Relaxed structures from a DFT study of interstitial H near the interface of HfO2/SiO2 on Si(110)

They can include metastable forms and reference structures, such as a clean host or a free molecule. Learned potentials proposed many of the starting structures, and made any amorphous part.

A periodic cell (H5Hf34O130Si122, charge +1), relaxed in r2SCAN:
291
Lattice="10.8885 0 0 0 11.549 0 -0.6497 0.8591 35.8661" pbc="T T T"
Si 2.392 5.865 0.156
Si 6.7 7.976 0.24
Si 6.743 3.961 0.33
Si 8.003 5.997 0.277
Si 1.169 7.917 0.314
Si 2.537 9.87 0.251
Si 7.898 10.038 0.302
Si 1.214 0.231 0.542
Si 6.489 0.375 0.498
Si 2.567 2.141 0.456
Si 8.091 2.052 0.487
Si 1.096 3.952 0.516
Si 3.92 5.968 2.065
Si 5.299 7.912 2.169
Si 3.881 9.805 2.218
Si 9.317 9.857 2.242
Si 5.342 4.069 2.257
Si 9.324 5.982 2.267
Si 10.711 7.919 2.274
Si 5.178 0.21 2.382
Si 10.753 0.173 2.435
Si 9.424 2.102 2.392
Si 3.921 2.18 2.359
Si 10.684 4.059 2.426
Si 2.583 5.989 4.101
Si 6.634 0.189 4.23
Si 7.98 2.122 4.242
Si 6.652 4.073 4.213
Si 7.999 5.998 4.205
Si 1.181 7.895 4.199
Si 6.61 7.896 4.151
Si 2.56 9.798 4.192
Si 7.987 9.811 4.193
Si 1.237 0.188 4.291
Si 2.536 2.159 4.255
Si 1.199 4.09 4.289
Si 5.275 0.202 6.141
Si 3.928 2.139 6.147
Si 5.28 4.065 6.126
Si 3.909 5.981 6.084
Si 9.355 5.99 6.135
Si 5.275 7.894 6.09
Si 10.736 7.896 6.144
Si 3.929 9.816 6.122
Si 9.353 9.813 6.131
Si 10.717 0.195 6.152
Si 9.363 2.132 6.167
Si 10.719 4.07 6.209
Si 1.222 0.196 8.025
Si 7.987 5.987 8.043
Si 6.606 7.892 8.025
Si 6.629 0.207 8.062
Si 2.571 2.133 8.07
Si 7.998 2.133 8.099
Si 1.207 4.053 8.133
Si 6.635 4.055 8.055
Si 2.577 5.966 8.062
Si 1.226 7.905 8.06
Si 2.582 9.825 8.065
Si 7.972 9.811 8.057
Si 9.411 6 9.912
Si 10.695 11.731 9.867
Si 3.893 2.14 10.021
Si 9.403 2.126 10.012
Si 5.31 4.03 10.005
Si 3.916 5.933 10.029
Si -0.139 7.921 9.971
Si 5.248 7.887 9.954
Si 3.912 9.829 10.033
Si 9.349 9.818 9.972
Si 5.271 11.756 9.983
Si -0.163 4.075 10.069
Si 6.855 4.022 11.812
Si 8.091 5.997 11.812
Si 6.701 7.877 11.787
Si 1.124 11.735 11.751
Si 2.368 2.171 11.852
Si 1.245 7.872 11.881
Si 8.033 9.823 11.942
Si 6.673 11.774 11.864
Si 8.116 2.06 11.988
Si 2.545 5.943 11.988
Si 2.524 9.848 11.975
Si 1.029 4.073 12.129
Si 5.37 4.098 13.535
Si 5.158 0.442 13.619
Si 3.828 2.34 13.605
Si 5.379 8.004 13.687
Si -0.121 11.706 13.707
Si 4.064 6.006 13.806
Si 9.287 5.997 13.82
Si -0.068 7.783 13.794
Si 9.495 9.686 13.841
Si 4.102 9.928 13.754
Si 9.238 1.895 14.121
Si 10.455 3.993 14.164
O 1.248 11.832 14.683
H 5.868 0.715 14.872
H 8.297 6.216 14.914
O 6.351 8.32 14.98
O 3.279 2.776 15.14
O 5.629 3.952 15.211
O 0.845 7.806 15.203
O 3.497 5.476 15.302
O 8.758 9.339 15.29
O 8.258 1.466 15.415
O 3.856 9.724 15.387
O 0.274 4.231 15.675
Si 4.1 4.031 15.843
Si 7.278 9.223 15.934
O 6.839 10.779 16.128
Si 1.25 11.529 16.256
O 0.422 10.148 16.429
Si 7.618 0.573 16.627
Si 0.931 8.618 16.587
Si 3.447 9.918 16.912
O 0.49 1.154 17.008
O 2.688 11.353 16.968
Si -0.106 4.503 17.208
O 2.426 8.679 17.212
O 4.047 3.924 17.441
O 9.433 5.398 17.376
O 7.21 8.488 17.364
O 6.541 1.411 17.534
O -0.035 8.002 17.705
O 8.783 11.633 17.658
O 1.09 5.241 18.028
O 10.422 3.176 18.059
O 4.54 9.927 18.116
Si 0.472 1.924 18.4
Si 8.664 5.75 18.727
O 7.07 5.865 18.668
O 1.936 2.304 19.011
Si 6.527 1.788 19.113
O 8.992 7.326 19.193
Hf 6.866 7.926 19.177
Hf 3.648 3.713 19.34
Si 10.494 7.997 19.255
O 7.333 3.143 19.371
Hf 9.127 11.124 19.504
O -0.108 1.006 19.648
Si 1.266 5.546 19.631
O 4.784 7.895 19.666
Si 4.231 9.472 19.659
O 5.013 2.053 19.752
O 2.856 5.588 19.874
O 7.715 9.605 19.918
O 7.258 0.594 19.988
O 0.594 6.981 20.026
O 10.384 9.435 19.995
O 9.015 4.98 20.114
O 2.729 9.775 20.126
O 0.6 4.366 20.511
O 5.034 4.759 20.504
Hf 7.012 4.539 20.735
O 5.217 10.106 20.776
O 6.702 6.712 21.037
Hf 1.618 1.461 21.057
O 2.999 2.951 21.14
Hf 4.492 6.62 21.392
Hf 6.915 10.742 21.615
O 9.039 11.278 21.554
O 3.182 12.019 21.78
Hf 4.604 2.09 21.945
Hf 10.106 4.652 21.942
O 3.104 7.953 22.038
O 0.729 11.197 21.996
O 6.395 3.055 22.087
O 9.544 7.429 22.13
Hf 2.485 9.989 22.126
Hf 9.991 9.419 22.25
O 8.076 5.01 22.549
O 5.66 12.005 22.631
O 9.446 2.865 22.707
O 7.8 9.202 22.652
O 1.014 2.164 22.814
O 3.41 5.559 22.789
Hf 7.728 7.101 22.829
O 0.95 8.769 22.943
O 0.522 5.543 23.026
O 5.605 7.363 23.137
Hf 10.144 0.867 23.217
Hf 1.795 6.973 23.448
O 3.778 2.87 23.715
Hf 7.588 2.89 23.765
O 3.768 10.009 23.763
O 8.231 0.948 23.886
O 9.824 10.493 23.918
O 5.998 4.643 24.512
Hf 4.029 4.803 24.503
Hf 4.864 8.487 24.614
O 6.259 10.125 24.631
Hf 4.937 11.676 24.554
Hf 1.901 2.302 24.71
O 6.07 1.842 24.828
O 8.338 6.632 24.786
O 3.324 7.084 24.868
O 0.18 1.172 25.01
O 3.101 0.781 25.245
O 2.113 4.285 25.247
O 0.696 6.835 25.378
Hf 8.249 10.554 25.373
O 7.957 3.487 25.684
Hf 7.14 5.423 26.046
O 5.897 7.085 26.025
O 9.612 9.159 25.972
Hf 9.785 7.301 26.106
O 8.862 12.044 26.469
O 4.504 9.229 26.591
O 5.197 11.8 26.621
O 3.969 5.388 26.652
Hf 6.477 2.28 26.759
Hf 1.819 5.694 26.75
O 1.603 2.096 26.872
Hf -0.133 12.11 27.036
O 7.347 9.912 27.081
O 4.453 2.591 27.185
Hf 3.243 0.829 27.398
O 8.584 6.116 27.385
O 1.738 10.873 27.362
O 0.18 4.744 27.526
Hf 4.478 7.353 27.465
O 6.393 4.209 27.606
O 2.45 7.549 27.607
Hf 5.696 10.243 27.918
O -0.152 7.467 28.025
Hf 1.151 9.086 28.247
Hf 4.4 4.194 28.423
O 6.801 1.406 28.49
O -0.456 1.825 28.452
O 2.468 4.6 28.474
O -0.5 10.48 28.453
Hf 1.048 3.076 28.668
Hf 9.89 5.801 28.934
O 5.309 8.535 28.945
H 7.498 4.402 28.965
O 4.954 6.067 29.029
O 4.251 11.46 29.017
O 2.632 1.887 29.253
O 8.157 4.616 29.679
O 8.066 11.206 29.798
Si 9.567 10.614 29.858
Si 7.288 1.059 29.982
O 1.76 9.02 30.049
O 0.159 4.383 30.08
O 4.704 3.307 30.304
O 9.384 9.114 30.34
O 8.286 2.193 30.549
Hf 4.086 1.153 30.598
Hf 5.337 7.262 30.642
O 9.647 6.664 30.687
O 6.009 0.888 30.937
O -0.41 11.496 30.852
O 7.207 7.633 30.977
Si 8.121 3.688 31.098
Si 8.776 7.913 31.217
O 3.972 8.43 31.397
Si 2.375 8.523 31.487
O 0.41 2.347 31.573
Si 0.045 3.928 31.653
Si 5.152 4.061 31.722
O 4.825 5.614 31.702
O 6.76 3.904 31.89
O 1.76 7.069 31.854
O 9.364 4.108 32.027
Si -0.207 0.925 32.11
O 3.281 11.77 32.108
O 1.084 4.689 32.611
O 1.935 9.538 32.65
O 4.383 3.101 32.792
O 8.939 8.349 32.76
O 9.282 1.149 32.885
Si 1.265 6.23 33.143
Si 2.268 11.042 33.144
O 0.874 11.852 33.113
O -0.212 6.643 33.608
Si 9.559 7.692 34.085
Si 4.329 3.059 34.436
O 2.253 6.44 34.425
Si 8.95 1.165 34.473
O 2.749 10.941 34.693
O 8.167 11.339 34.848
O 8.126 2.507 34.874
O 2.784 3.073 34.901
O 5.102 4.411 34.913
O 8.418 6.877 34.879
H 5.144 8.797 34.917
O 5.016 1.69 34.973
O 10.251 8.846 34.979
O -0.523 1.266 35.203
H -0.493 4.636 35.237

A periodic cell (H5Hf34O130Si122, net moment 1 μB), relaxed in r2SCAN:
291
Lattice="10.8885 0 0 0 11.549 0 -0.6497 0.8591 35.8661" pbc="T T T"
Si 2.395 5.856 0.167
Si 6.71 7.957 0.247
Si 2.539 9.858 0.248
Si 6.746 3.947 0.347
Si 8.014 5.976 0.296
Si 1.165 7.908 0.319
Si 7.896 10.026 0.316
Si 1.222 0.222 0.55
Si 6.486 0.365 0.505
Si 8.093 2.036 0.499
Si 2.574 2.132 0.457
Si 1.098 3.941 0.523
Si 3.918 5.957 2.078
Si 5.302 7.899 2.175
Si 3.879 9.792 2.223
Si 5.341 4.058 2.272
Si 9.325 5.97 2.288
Si 10.712 7.909 2.285
Si 9.317 9.846 2.256
Si 5.174 0.198 2.39
Si 10.758 0.161 2.443
Si 9.427 2.089 2.404
Si 3.92 2.17 2.367
Si 10.687 4.047 2.435
Si 2.581 5.979 4.111
Si 6.63 0.179 4.237
Si 6.65 4.063 4.226
Si 7.997 5.988 4.22
Si 1.179 7.885 4.21
Si 6.608 7.886 4.159
Si 2.56 9.786 4.199
Si 7.985 9.801 4.203
Si 1.237 0.177 4.301
Si 2.534 2.148 4.263
Si 7.978 2.111 4.25
Si 1.198 4.08 4.298
Si 5.272 0.193 6.148
Si 5.277 4.055 6.135
Si 3.904 5.972 6.093
Si 9.351 5.981 6.147
Si 5.271 7.885 6.096
Si 3.926 9.807 6.13
Si 9.349 9.804 6.142
Si 10.714 0.186 6.16
Si 3.924 2.129 6.155
Si 9.358 2.123 6.175
Si 10.715 4.061 6.216
Si 10.732 7.888 6.154
Si 6.6 7.884 8.032
Si 1.216 11.736 8.033
Si 6.623 0.199 8.071
Si 2.566 2.124 8.076
Si 7.992 2.125 8.106
Si 1.201 4.044 8.14
Si 6.628 4.046 8.065
Si 2.571 5.959 8.069
Si 7.98 5.979 8.053
Si 1.22 7.898 8.068
Si 2.577 9.817 8.072
Si 7.966 9.803 8.066
Si 9.404 5.993 9.919
Si 10.687 11.723 9.873
Si 3.885 2.133 10.028
Si 9.395 2.119 10.018
Si 5.302 4.023 10.012
Si 3.908 5.927 10.036
Si -0.147 7.915 9.978
Si 5.24 7.881 9.958
Si 3.903 9.823 10.041
Si 9.34 9.811 9.982
Si 5.263 11.749 9.991
Si -0.171 4.068 10.074
Si 6.847 4.016 11.819
Si 8.082 5.992 11.816
Si 6.692 7.872 11.789
Si 1.111 11.728 11.758
Si 2.355 2.165 11.854
Si 1.235 7.866 11.887
Si 6.663 11.767 11.873
Si 8.107 2.053 11.992
Si 2.536 5.937 11.993
Si 2.514 9.842 11.983
Si 8.025 9.817 11.952
Si 1.018 4.067 12.134
Si 5.358 4.093 13.539
Si 5.143 0.439 13.624
Si 3.815 2.337 13.604
Si 5.372 8 13.688
Si -0.135 11.704 13.714
Si 4.056 6.002 13.809
Si 9.276 5.994 13.823
Si -0.076 7.779 13.801
Si 4.092 9.922 13.763
Si 9.485 9.681 13.853
Si 9.221 1.892 14.128
Si 10.439 3.988 14.166
O 1.237 11.838 14.68
H 5.845 0.72 14.879
H 8.283 6.213 14.914
O 6.353 8.318 14.969
O 3.263 2.776 15.133
O 5.614 3.945 15.211
O 0.841 7.8 15.202
O 3.487 5.472 15.299
O 8.751 9.328 15.298
O 8.233 1.47 15.41
O 3.853 9.709 15.392
O 0.258 4.227 15.669
Si 4.085 4.026 15.85
Si 7.267 9.22 15.942
O 6.83 10.779 16.109
Si 1.241 11.528 16.256
O 0.417 10.144 16.411
Si 7.6 0.573 16.631
Si 0.92 8.615 16.589
Si 3.439 9.913 16.919
O 0.481 1.15 17.006
O 2.683 11.351 16.954
Si -0.132 4.5 17.205
O 2.415 8.678 17.213
O 4.029 3.916 17.44
O 9.404 5.39 17.357
O 7.183 8.487 17.364
O 6.516 1.404 17.531
O 8.771 11.634 17.646
O -0.055 8.003 17.696
O 10.401 3.167 18.044
O 1.061 5.247 18.013
O 4.529 9.929 18.117
Si 0.458 1.922 18.402
O 7.044 5.874 18.643
Si 8.636 5.75 18.712
O 1.919 2.304 19.007
Si 6.499 1.792 19.114
O 8.973 7.324 19.175
Hf 6.843 7.926 19.192
O 7.3 3.153 19.348
Si 10.472 7.995 19.25
Hf 3.636 3.711 19.353
Hf 9.104 11.123 19.504
O -0.127 1.005 19.641
Si 1.243 5.54 19.62
O 4.763 7.9 19.667
Si 4.22 9.478 19.668
O 4.988 2.051 19.751
O 2.83 5.58 19.857
O 7.701 9.61 19.905
O 7.241 0.6 19.98
O 0.577 6.978 20.011
O 10.37 9.439 19.976
O 8.992 4.976 20.092
O 2.719 9.795 20.125
O 0.573 4.356 20.489
O 5.013 4.768 20.503
Hf 6.99 4.543 20.729
O 5.215 10.112 20.772
O 6.691 6.712 21.016
Hf 1.597 1.462 21.068
O 2.978 2.956 21.14
Hf 4.472 6.628 21.415
O 9.024 11.285 21.542
Hf 6.9 10.76 21.629
O 3.162 12.027 21.786
Hf 10.084 4.641 21.931
Hf 4.575 2.103 21.978
O 3.074 7.957 22.019
O 0.71 11.199 21.991
O 6.377 3.052 22.062
O 9.529 7.445 22.091
Hf 2.471 9.99 22.135
Hf 9.98 9.427 22.24
O 8.066 5.017 22.53
O 7.787 9.211 22.631
O 5.637 12.01 22.631
O 9.422 2.857 22.691
O 0.995 2.169 22.818
O 3.383 5.565 22.795
Hf 7.723 7.115 22.819
O 0.932 8.774 22.944
O 0.498 5.542 23.001
O 5.591 7.388 23.103
Hf 10.129 0.872 23.228
Hf 1.765 6.971 23.457
O 3.746 2.882 23.725
Hf 7.558 2.886 23.754
O 3.758 10.012 23.756
O 8.208 0.943 23.876
O 9.803 10.492 23.904
O 5.967 4.66 24.444
Hf 4.002 4.827 24.531
Hf 4.862 8.487 24.615
O 6.254 10.128 24.623
Hf 4.925 11.675 24.572
Hf 1.881 2.302 24.736
O 6.038 1.852 24.813
O 8.321 6.701 24.752
O 3.318 7.111 24.836
O 0.164 1.164 25.009
O 3.087 0.774 25.25
O 2.065 4.283 25.263
O 0.669 6.814 25.364
Hf 8.249 10.554 25.382
O 7.945 3.493 25.646
Hf 7.136 5.421 26.012
O 5.861 7.078 25.997
O 9.63 9.193 25.988
Hf 9.773 7.319 26.127
O 8.863 12.038 26.467
O 3.888 5.403 26.646
O 4.483 9.229 26.584
O 5.194 11.798 26.629
Hf 6.439 2.317 26.754
Hf 1.738 5.675 26.802
O 1.577 2.064 26.886
O 7.327 9.912 27.076
Hf -0.132 12.079 27.05
O 4.396 2.56 27.202
O 8.59 6.063 27.308
Hf 3.219 0.807 27.412
O 6.237 4.246 27.421
Hf 4.444 7.335 27.45
O 1.718 10.839 27.369
O 0.135 4.675 27.572
O 2.429 7.541 27.601
Hf 5.666 10.225 27.919
O -0.144 7.42 27.993
H 8.108 8.321 28.284
Hf 1.111 9.042 28.266
Hf 4.389 4.185 28.421
O 6.816 1.52 28.499
O -0.454 1.77 28.483
O 2.449 4.565 28.48
O 10.371 10.454 28.471
Hf 1.02 3.055 28.705
O 5.297 8.518 28.931
Hf 9.757 5.681 28.991
O 4.913 6.064 29.018
O 4.257 11.445 29.023
O 2.614 1.849 29.271
O 8.234 4.636 29.744
O 8.07 11.257 29.755
Si 9.561 10.654 29.872
Si 7.311 1.123 29.978
O 0.178 4.353 30.135
O 1.762 8.984 30.064
O 4.693 3.301 30.308
O 9.38 9.198 30.462
Hf 4.093 1.154 30.596
O 8.324 2.196 30.608
Hf 5.364 7.238 30.62
O 9.726 6.732 30.673
O -0.389 11.54 30.839
O 6.017 0.904 30.916
O 7.23 7.631 30.961
Si 8.163 3.739 31.078
Si 8.795 7.917 31.224
O 4.004 8.41 31.387
Si 2.408 8.499 31.485
O 0.456 2.337 31.656
Si 0.052 3.913 31.71
Si 5.195 4.051 31.711
O 4.854 5.605 31.7
O 6.787 3.884 31.904
O 1.808 7.047 31.883
Si -0.192 0.916 32.13
O 9.386 4.072 32.117
O 3.291 11.78 32.128
O 1.108 4.676 32.66
O 1.986 9.514 32.66
O 4.405 3.109 32.8
O 8.903 8.286 32.797
O 9.291 1.108 32.908
Si 2.283 11.026 33.144
O 0.866 11.796 33.135
Si 1.299 6.216 33.162
O -0.169 6.649 33.647
Si 9.567 7.662 34.104
Si 4.339 3.057 34.431
Si 8.954 1.15 34.482
O 2.282 6.427 34.457
O 2.759 10.928 34.704
O 8.125 2.488 34.894
O 2.795 3.063 34.911
O 5.101 4.406 34.94
O 8.457 6.828 34.931
H 5.152 8.778 34.927
O 8.173 11.326 34.876
O 5.022 1.686 34.984
O 10.235 8.835 35.003
O -0.526 1.265 35.228
H -0.496 4.623 35.25

A periodic cell (H5Hf34O130Si122, net moment 1 μB), relaxed in r2SCAN:
291
Lattice="10.8885 0 0 0 11.549 0 -0.6497 0.8591 35.8661" pbc="T T T"
Si 2.386 5.855 0.161
Si 8.011 6.003 0.237
Si 6.7 7.978 0.245
Si 2.526 9.87 0.243
Si 6.75 3.961 0.328
Si 1.166 7.912 0.302
Si 7.903 10.035 0.33
Si 2.579 2.132 0.448
Si 6.498 0.368 0.536
Si 8.091 2.053 0.522
Si 1.097 3.939 0.521
Si 1.216 0.23 0.553
Si 3.914 5.967 2.071
Si 9.324 5.978 2.245
Si 5.295 7.91 2.171
Si 3.875 9.802 2.214
Si 5.344 4.074 2.258
Si 10.714 7.913 2.27
Si 9.322 9.85 2.26
Si 5.17 0.206 2.404
Si 10.751 0.173 2.443
Si 9.424 2.102 2.419
Si 3.923 2.183 2.359
Si 10.686 4.056 2.431
Si 2.581 5.989 4.107
Si 6.628 0.187 4.245
Si 6.647 4.076 4.216
Si 8 5.997 4.191
Si 1.177 7.892 4.2
Si 6.606 7.893 4.151
Si 2.556 9.795 4.191
Si 7.983 9.809 4.203
Si 1.237 0.189 4.295
Si 7.971 2.122 4.257
Si 2.534 2.161 4.255
Si 1.196 4.092 4.295
Si 3.922 2.14 6.149
Si 5.275 4.067 6.129
Si 3.902 5.982 6.091
Si 9.347 5.991 6.128
Si 5.27 7.894 6.09
Si 10.73 7.896 6.145
Si 3.922 9.815 6.123
Si 9.348 9.813 6.139
Si 5.268 0.201 6.151
Si 10.712 0.197 6.154
Si 9.355 2.133 6.176
Si 10.712 4.071 6.212
Si 1.214 0.197 8.028
Si 7.978 5.988 8.038
Si 6.598 7.894 8.024
Si 6.619 0.208 8.073
Si 2.563 2.135 8.071
Si 7.989 2.135 8.105
Si 1.198 4.054 8.137
Si 6.626 4.056 8.059
Si 2.568 5.968 8.066
Si 1.215 7.906 8.062
Si 2.573 9.826 8.066
Si 7.965 9.813 8.063
Si 9.4 6 9.908
Si 5.237 7.891 9.949
Si 10.684 11.734 9.868
Si 3.881 2.143 10.024
Si 9.39 2.128 10.016
Si 5.298 4.033 10.008
Si 3.905 5.937 10.034
Si -0.151 7.922 9.973
Si 3.898 9.832 10.036
Si 9.337 9.821 9.979
Si 5.258 11.759 9.991
Si -0.173 4.077 10.071
Si 6.838 4.026 11.818
Si 8.077 6 11.805
Si 6.691 7.881 11.777
Si 1.109 11.74 11.752
Si 2.356 2.176 11.855
Si 1.231 7.872 11.883
Si 8.02 9.829 11.948
Si 6.654 11.776 11.875
Si 8.097 2.064 11.988
Si 2.537 5.946 11.995
Si 2.506 9.85 11.976
Si 1.016 4.077 12.131
Si 5.356 4.098 13.547
Si 5.133 0.439 13.63
Si 3.812 2.344 13.612
Si 5.37 8.008 13.675
Si -0.138 11.727 13.707
Si 4.056 6.008 13.815
Si 9.268 6.005 13.813
Si -0.086 7.791 13.793
Si 9.486 9.7 13.847
Si 4.081 9.922 13.755
Si 9.213 1.908 14.119
Si 10.435 4.002 14.162
O 1.231 11.888 14.674
H 5.835 0.701 14.889
H 8.273 6.223 14.902
O 6.361 8.347 14.94
O 3.26 2.786 15.141
O 5.611 3.951 15.22
O 0.819 7.812 15.202
O 3.488 5.48 15.308
O 8.759 9.343 15.295
O 8.229 1.482 15.402
O 3.841 9.688 15.383
O 0.253 4.239 15.665
Si 4.083 4.032 15.862
Si 7.272 9.229 15.932
O 6.845 10.787 16.126
Si 1.248 11.56 16.245
O 0.417 10.177 16.379
Si 7.606 0.591 16.632
Si 0.895 8.643 16.578
Si 3.424 9.912 16.907
O 2.694 11.363 16.929
O 0.503 1.171 17.026
Si -0.124 4.521 17.202
O 2.385 8.693 17.213
O 7.172 8.469 17.339
O 9.411 5.413 17.354
O 6.509 1.421 17.517
O 4.021 3.92 17.453
O -0.094 8.065 17.689
O 8.786 11.682 17.652
O 1.069 5.283 17.996
O 10.421 3.193 18.054
O 4.503 9.917 18.114
Si 0.475 1.947 18.42
O 7.047 5.893 18.635
Si 8.639 5.78 18.704
O 1.931 2.321 19.035
Si 6.495 1.813 19.098
O 8.966 7.352 19.18
Hf 6.833 7.948 19.175
Si 10.461 8.034 19.249
O 7.295 3.178 19.32
Hf 3.635 3.721 19.373
Hf 9.115 11.177 19.513
Si 1.252 5.579 19.603
O -0.111 1.027 19.658
O 4.756 7.898 19.671
Si 4.188 9.466 19.663
O 4.993 2.061 19.753
O 7.696 9.652 19.833
O 2.834 5.595 19.86
O 7.242 0.627 19.963
O 0.584 7.019 19.986
O 10.354 9.469 19.994
O 8.991 5.007 20.085
O 2.7 9.78 20.156
O 0.575 4.402 20.474
O 5.024 4.801 20.482
Hf 6.993 4.564 20.701
O 5.194 10.119 20.747
O 6.708 6.732 21.011
Hf 1.61 1.45 21.103
O 3.001 2.942 21.164
Hf 4.496 6.637 21.437
Hf 6.895 10.74 21.56
O 9.006 11.35 21.56
O 3.186 12.012 21.8
Hf 10.104 4.712 21.916
Hf 4.597 2.069 21.993
O 6.374 3.078 22.035
O 3.085 7.952 22.047
O 0.72 11.18 22.017
O 9.575 7.435 22.111
Hf 10.015 9.451 22.247
Hf 2.503 9.986 22.186
O 8.064 5.037 22.544
O 7.806 9.195 22.515
O 9.443 2.91 22.626
O 5.729 11.996 22.646
O 3.446 5.549 22.816
Hf 7.736 7.151 22.808
O 1.019 2.136 22.867
O 0.556 5.53 23.009
O 0.949 8.781 23.005
O 5.611 7.403 23.114
Hf 10.109 0.928 23.274
Hf 1.808 6.96 23.483
O 3.773 2.873 23.714
Hf 7.563 3.078 23.717
O 3.827 10.014 23.779
O 9.689 10.52 23.884
O 8.309 1.188 24.133
O 6.068 4.71 24.445
Hf 4.069 4.78 24.543
O 6.353 10.019 24.613
Hf 5.121 11.687 24.635
Hf 4.879 8.479 24.655
O 6.04 1.982 24.786
Hf 1.966 2.239 24.77
O 8.369 6.803 24.764
O 3.355 7.059 24.865
O 0.224 1.076 25.035
O 3.229 0.744 25.266
O 2.143 4.237 25.281
O 0.727 6.796 25.377
Hf 8.245 10.499 25.45
O 8.043 3.544 25.672
Hf 7.217 5.501 25.995
O 5.909 7.09 26.018
Hf 9.87 7.399 26.122
O 9.84 9.293 26.056
Hf 7.227 1.712 26.441
O 8.9 12.069 26.601
O 4.015 5.36 26.651
O 4.539 9.2 26.657
O 5.383 11.78 26.698
Hf 1.831 5.634 26.803
O 1.617 1.997 26.892
O 7.415 9.754 27.111
Hf 0.019 12.011 27.076
O 4.319 2.577 27.174
O 8.677 6.158 27.304
Hf 3.383 0.842 27.416
O 1.778 10.817 27.385
Hf 4.516 7.274 27.52
O 0.202 4.671 27.564
O 2.501 7.505 27.615
O 6.426 4.647 27.702
O -0.074 7.43 27.993
Hf 5.757 10.134 27.976
Hf 1.187 9.042 28.263
O 6.863 1.958 28.404
Hf 4.47 4.087 28.383
O 2.518 4.494 28.441
H 7.096 4.599 28.437
O -0.365 1.706 28.499
O -0.475 10.4 28.513
Hf 1.081 3.024 28.715
Hf 9.864 5.737 28.952
O 5.432 8.435 28.995
O 4.347 11.408 29.03
O 4.709 6.047 29.154
O 2.64 1.787 29.306
O 8.034 11.443 29.411
O 8.251 4.696 29.664
Si 7.325 1.307 29.805
Si 9.408 10.649 29.772
O 0.22 4.374 30.113
O 1.772 8.977 30.083
O 4.664 3.295 30.322
O 8.858 9.246 30.279
Hf 4.127 1.129 30.597
O 8.378 2.264 30.563
O 9.755 6.859 30.581
Hf 5.3 7.164 30.716
O 6.081 0.991 30.784
O 10.281 11.439 30.878
Si 8.173 3.803 31.023
O 7.192 7.381 31.131
Si 8.707 7.923 31.18
O 3.993 8.421 31.436
Si 2.395 8.489 31.511
O 0.371 2.311 31.566
Si 0.048 3.906 31.674
Si 5.17 4.03 31.724
O 6.783 3.942 31.817
O 4.764 5.562 31.823
O 1.8 7.027 31.884
Si -0.278 0.896 32.081
O 9.386 4.157 32.058
O 3.31 11.739 32.121
O 1.098 4.642 32.656
O 9.017 8.387 32.704
O 1.949 9.499 32.681
O 4.458 3.024 32.809
O 9.253 1.16 32.916
O 0.839 11.8 33.039
Si 2.252 11.027 33.117
Si 1.282 6.19 33.156
O -0.191 6.632 33.625
Si 9.576 7.704 34.037
Si 4.353 3.023 34.438
Si 8.953 1.169 34.493
O 2.261 6.407 34.452
O 2.71 10.969 34.684
O 8.402 6.915 34.827
O 8.135 2.507 34.924
O 2.803 3.046 34.902
O 5.107 4.382 34.931
H 5.142 8.821 34.924
O 8.174 11.343 34.888
O 5.026 1.661 35.014
O 10.252 8.842 34.973
O -0.508 1.26 35.207
H -0.503 4.63 35.251
